Relaxed crystal structures

La4Te2Br3 (P-3m1), relaxed in optB86b-vdW:
{"group": "P-3m1", "cell": {"a": 4.469, "c": 16.976}, "sites": [["La", "2c", 0, 0, 0.313], ["La", "2d", "1/3", "2/3", 0.1019], ["Te", "2d", "1/3", "2/3", 0.7921], ["Br", "1a", 0, 0, 0], ["Br", "2d", "1/3", "2/3", 0.4153]]}

Pb2La4I3 (P-3m1), relaxed in optB86b-vdW:
{"group": "P-3m1", "cell": {"a": 4.658, "c": 18.099}, "sites": [["Pb", "2d", "1/3", "2/3", 0.2048], ["La", "2c", 0, 0, 0.3033], ["La", "2d", "1/3", "2/3", 0.8919], ["I", "1a", 0, 0, 0], ["I", "2d", "1/3", "2/3", 0.5899]]}

La4Te2I3 (P-3m1), relaxed in optB86b-vdW:
{"group": "P-3m1", "cell": {"a": 4.542, "c": 18.231}, "sites": [["La", "2c", 0, 0, 0.3003], ["La", "2d", "1/3", "2/3", 0.1097], ["Te", "2d", "1/3", "2/3", 0.7947], ["I", "1a", 0, 0, 0], ["I", "2d", "1/3", "2/3", 0.4101]]}

La4Rh2Br3 (P-3m1), relaxed in optB86b-vdW:
{"group": "P-3m1", "cell": {"a": 4.126, "c": 18.266}, "sites": [["La", "2c", 0, 0, 0.3074], ["La", "2d", "1/3", "2/3", 0.13], ["Rh", "2d", "1/3", "2/3", 0.7867], ["Br", "1a", 0, 0, 0], ["Br", "2d", "1/3", "2/3", 0.4161]]}

La4Sn2I3 (P-3m1), relaxed in optB86b-vdW:
{"group": "P-3m1", "cell": {"a": 4.619, "c": 18.211}, "sites": [["La", "2c", 0, 0, 0.3029], ["La", "2d", "1/3", "2/3", 0.111], ["Sn", "2d", "1/3", "2/3", 0.795], ["I", "1a", 0, 0, 0], ["I", "2d", "1/3", "2/3", 0.4103]]}

La4Sn2Br3 (P-3m1), relaxed in optB86b-vdW:
{"group": "P-3m1", "cell": {"a": 4.561, "c": 16.861}, "sites": [["La", "2c", 0, 0, 0.3157], ["La", "2d", "1/3", "2/3", 0.1045], ["Sn", "2d", "1/3", "2/3", 0.7914], ["Br", "1a", 0, 0, 0], ["Br", "2d", "1/3", "2/3", 0.4143]]}

Y4Te2Br3 (P-3m1), relaxed in optB86b-vdW:
{"group": "P-3m1", "cell": {"a": 4.12, "c": 17.739}, "sites": [["Y", "2c", 0, 0, 0.3126], ["Y", "2d", "1/3", "2/3", 0.1116], ["Te", "2d", "1/3", "2/3", 0.7882], ["Br", "1a", 0, 0, 0], ["Br", "2d", "1/3", "2/3", 0.4115]]}

La4As2Br3 (P-3m1), relaxed in optB86b-vdW:
{"group": "P-3m1", "cell": {"a": 4.314, "c": 17.111}, "sites": [["La", "2c", 0, 0, 0.3056], ["La", "2d", "1/3", "2/3", 0.1132], ["As", "2d", "1/3", "2/3", 0.791], ["Br", "1a", 0, 0, 0], ["Br", "2d", "1/3", "2/3", 0.4126]]}

La4Rh2Br3 (P-3m1), relaxed in r2SCAN+rVV10:
{"group": "P-3m1", "cell": {"a": 4.139, "c": 18.26}, "sites": [["La", "2c", 0, 0, 0.3074], ["La", "2d", "1/3", "2/3", 0.1303], ["Rh", "2d", "1/3", "2/3", 0.7874], ["Br", "1a", 0, 0, 0], ["Br", "2d", "1/3", "2/3", 0.4159]]}
